Relaxed structures: Ag2SiTe3

In Ag2SiTe3, one Te atom in 18 (site 1 of 3) was replaced by Cl, Se or Br. All runs used one cell of 36 atoms, in which the atoms and the lattice relaxed.

Se substituting for Te (site 1 of 3) in Ag2SiTe3 (Cc), 1 in 18, relaxed in PBEsol (our DFT code):
36
Lattice="1.5559 -6.63 7.0761 1.5628 6.6331 7.0773 -9.5586 -0.0042 7.1369" pbc="T T T"
Ag -1.103 -1.195 3.525
Te -2.226 1.113 4.425
Ag 1.543 -5.397 7.103
Ag -2.195 -3.366 7.239
Ag -2.245 1.105 7.157
Si -5.621 -1.086 7.338
Se -3.416 -1.122 7.884
Te 0.43 5.502 7.882
Te 0.424 -3.099 8.011
Te -3.213 3.508 8.026
Te -6.98 0.947 8.248
Te 0.356 0.974 8.234
Ag -3.288 -1.201 10.496
Ag 0.531 -3.176 10.729
Ag -3.151 3.482 10.739
Si -3.07 -5.571 10.846
Ag -6.871 -3.159 10.761
Si -6.771 1.07 10.863
Si 0.623 1.078 10.853
Te -4.348 1.118 11.441
Te -4.27 -3.5 11.539
Te -7.994 3.11 11.608
Te -0.579 3.135 11.585
Te -0.711 -0.96 11.749
Te -8.096 -0.961 11.81
Te -4.373 5.67 11.812
Ag -4.308 1.162 14.165
Ag -4.235 -3.464 14.255
Ag -7.908 3.141 14.329
Si -7.879 -1.069 14.434
Si -0.433 -1.078 14.361
Te -5.462 -1.143 15.034
Te -5.304 3.503 15.117
Te -1.744 0.965 15.313
Ag -5.398 -1.198 17.761
Te -6.518 1.139 18.584

Se substituting for Te (site 1 of 3) in Ag2SiTe3 (Cc), 1 in 18, relaxed in r2SCAN (VASP):
36
Lattice="1.636 -6.7483 7.1556 1.6453 6.7477 7.1528 -9.5677 -0.0082 7.1072" pbc="T T T"
Ag -1.096 -1.262 3.532
Te -2.213 1.112 4.409
Ag 1.59 -5.45 7.163
Ag -2.195 1.176 7.183
Ag -2.138 -3.437 7.308
Si -5.589 -1.093 7.345
Se -3.396 -1.12 7.864
Te 0.499 5.613 7.925
Te 0.516 -3.102 8.093
Te -3.149 3.618 8.065
Te -6.952 0.934 8.283
Te 0.451 0.971 8.344
Ag -3.269 -1.284 10.52
Ag -6.817 -3.214 10.803
Ag -3.07 3.541 10.82
Si -2.977 -5.688 10.924
Ag 0.648 -3.233 10.853
Si -6.707 1.067 10.896
Si 0.741 1.081 10.966
Te -4.283 1.109 11.454
Te -4.18 -3.618 11.608
Te -7.925 3.111 11.632
Te -0.464 3.14 11.686
Te -8.037 -0.96 11.865
Te -0.587 -0.957 11.89
Te -4.287 5.788 11.896
Ag -4.22 1.215 14.22
Ag -4.132 -3.536 14.367
Ag -7.821 3.19 14.397
Si -7.797 -1.076 14.49
Si -0.281 -1.087 14.497
Te -5.381 -1.148 15.075
Te -5.178 3.604 15.194
Te -1.598 0.951 15.467
Ag -5.301 -1.262 17.842
Te -6.41 1.139 18.649

Br substituting for Te (site 1 of 3) in Ag2SiTe3 (Cc), 1 in 18, relaxed in PBEsol (our DFT code):
36
Lattice="1.5786 -6.6589 7.2148 1.6074 6.6276 7.1793 -9.6041 -0.0384 7.2187" pbc="T T T"
Ag -1.036 -1.29 3.618
Te -2.249 1.001 4.517
Ag 1.395 -5.41 7.22
Ag -1.989 1.369 7.181
Ag -1.721 -3.923 7.255
Si -5.924 -1.031 7.295
Br -3.71 -1.034 7.875
Te 0.437 5.489 8.086
Te -3.306 3.498 8.183
Te -7.133 1.02 8.273
Te 0.546 -3.087 8.355
Te 0.439 0.981 8.359
Ag -7.008 -3.219 10.829
Si -6.783 0.999 10.932
Ag -3.097 3.502 10.894
Si -3.069 -5.598 11.022
Si 0.652 1.054 11.018
Ag 0.659 -3.374 11.079
Ag -3.072 -1.257 11.405
Te -4.323 1.099 11.463
Te -4.378 -3.559 11.65
Te -7.897 3.086 11.762
Te -0.572 3.1 11.817
Te -4.431 5.671 11.865
Te -8.105 -0.99 11.961
Te -0.465 -1.061 12.056
Ag -4.323 1.151 14.19
Ag -4.268 -3.469 14.37
Ag -7.926 3.134 14.494
Si -7.881 -1.113 14.613
Si -0.411 -1.146 14.687
Te -5.445 -1.122 15.217
Te -5.312 3.458 15.285
Te -1.758 0.901 15.571
Ag -5.438 -1.221 17.932
Te -6.54 1.087 18.89

Br substituting for Te (site 1 of 3) in Ag2SiTe3 (Cc), 1 in 18, relaxed in r2SCAN (VASP):
36
Lattice="1.6938 -6.7597 7.3256 1.7319 6.7358 7.2952 -9.5721 -0.0431 7.1653" pbc="T T T"
Ag -0.94 -1.386 3.63
Te -2.178 0.97 4.535
Si -5.85 -0.998 7.248
Ag -1.79 1.485 7.2
Ag 1.562 -5.531 7.355
Ag -1.641 -3.958 7.402
Br -3.653 -1.042 7.828
Te -6.974 1.116 8.145
Te -3.148 3.609 8.234
Te 0.613 5.5 8.169
Te 0.679 -3.186 8.531
Te 0.551 0.903 8.596
Si -6.697 0.97 10.84
Ag -6.965 -3.245 10.928
Ag -2.945 3.529 11.008
Si -2.871 -5.702 11.148
Si 0.814 1.08 11.245
Ag 0.869 -3.429 11.301
Te -4.225 1.054 11.353
Te -4.224 -3.657 11.642
Ag -2.918 -1.304 11.659
Te -7.725 3.081 11.772
Te -7.987 -0.943 12.045
Te -0.411 3.124 12.03
Te -4.269 5.773 11.958
Te -0.273 -1.053 12.298
Ag -4.736 1.346 14.017
Ag -3.987 -3.336 14.373
Ag -7.724 3.016 14.549
Si -7.76 -1.193 14.729
Si -0.115 -1.134 14.933
Te -5.307 -1.046 15.281
Te -5.123 3.641 15.444
Te -1.488 0.86 15.859
Ag -5.266 -1.267 18.029
Te -6.344 1.091 19.028
